Relaxed structures: Ag2CrSe2F

In Ag2CrSe2F, the spins of the Cr atoms were started parallel, alternating in sign from one plane of Cr to the next, or absent. Indices refer to the conventional cell of the ordered crystal (Pmmn). The atoms, the lattice and the sizes of the moments relaxed in each state.

Ag2CrSe2F (Pmmn), spins ferromagnetic, unstable to distortion according to a learned potential, relaxed in PBEsol (GPAW):
{"group": "Pmmn", "origin": 2, "cell": {"a": 3.61, "b": 4.86, "c": 12.068}, "sites": [["Ag", "2a", 0.25, 0.25, 0.1844], ["Ag", "2a", 0.25, 0.25, 0.9041], ["Cr", "2a", 0.25, 0.25, 0.5903], ["F", "2b", 0.25, 0.75, 0.9664], ["Se", "2b", 0.25, 0.75, 0.2624], ["Se", "2b", 0.25, 0.75, 0.5538]]}

Ag2CrSe2F (Pmmn), spins alternating (010) planes, relaxed in r2SCAN (VASP):
{"group": "Pmmn", "origin": 2, "cell": {"a": 3.69, "b": 4.985, "c": 11.969}, "sites": [["Ag", "2a", 0.25, 0.25, 0.0865], ["Ag", "2a", 0.25, 0.25, 0.8088], ["Cr", "2a", 0.25, 0.25, 0.4083], ["F", "2b", 0.25, 0.75, 0.0439], ["Se", "2b", 0.25, 0.75, 0.4458], ["Se", "2b", 0.25, 0.75, 0.7401]]}

Ag2CrSe2F (Pmmn), spins alternating (010) planes, relaxed in PBEsol (GPAW):
{"group": "Pmmn", "origin": 2, "cell": {"a": 3.606, "b": 4.882, "c": 12.021}, "sites": [["Ag", "2a", 0.25, 0.25, 0.3134], ["Ag", "2a", 0.25, 0.25, 0.5949], ["Cr", "2a", 0.25, 0.25, 0.9096], ["F", "2b", 0.25, 0.75, 0.5351], ["Se", "2b", 0.25, 0.75, 0.2378], ["Se", "2b", 0.25, 0.75, 0.9461]]}

Ag2CrSe2F (Pmmn), no spin, relaxed in r2SCAN (VASP):
{"group": "Pmmn", "origin": 2, "cell": {"a": 3.305, "b": 4.686, "c": 13.462}, "sites": [["Ag", "2a", 0.25, 0.25, 0.1794], ["Ag", "2a", 0.25, 0.25, 0.9046], ["Cr", "2a", 0.25, 0.25, 0.5955], ["F", "2b", 0.25, 0.75, 0.9633], ["Se", "2b", 0.25, 0.75, 0.2763], ["Se", "2b", 0.25, 0.75, 0.5466]]}

Ag2CrSe2F (Pmmn), no spin, relaxed in PBEsol (GPAW):
{"group": "Pmmn", "origin": 2, "cell": {"a": 3.175, "b": 4.597, "c": 13.721}, "sites": [["Ag", "2a", 0.25, 0.25, 0.1775], ["Ag", "2a", 0.25, 0.25, 0.9013], ["Cr", "2a", 0.25, 0.25, 0.5956], ["F", "2b", 0.25, 0.75, 0.9667], ["Se", "2b", 0.25, 0.75, 0.2775], ["Se", "2b", 0.25, 0.75, 0.5452]]}
